Relaxed structures from a DFT study of gaseous WClBr3; name: tribromochlorotungsten

They can include metastable forms and fragments. An ion may have rearranged or come apart. Learned potentials proposed many of the starting structures.

The neutral form of WClBr3 (3 Br, 1 Cl and 1 W atoms, triplet), relaxed in ωB97X-D3(BJ):
5
pbc="F F F"
W 0.009 -0.043 -0.017
Cl 0.44 -2.088 -0.823
Br -2.317 0.193 0.425
Br 0.659 1.619 -1.591
Br 1.209 0.318 2.006

The cation of WClBr3 (3 Br, 1 Cl and 1 W atoms, charge +1, doublet), relaxed in ωB97X-D3(BJ):
5
pbc="F F F"
W -0.007 -0.043 -0.016
Cl 0.537 -2.005 -0.793
Br -2.257 0.265 0.429
Br 0.601 1.53 -1.6
Br 1.127 0.253 1.979

The anion of WClBr3 (3 Br, 1 Cl and 1 W atoms, charge -1, quartet), relaxed in ωB97X-D3(BJ):
5
pbc="F F F"
W 0.01 -0.033 -0.009
Cl -0.037 -2.211 -0.84
Br -2.457 -0.027 0.238
Br 1.057 1.772 -1.342
Br 1.426 0.498 1.953
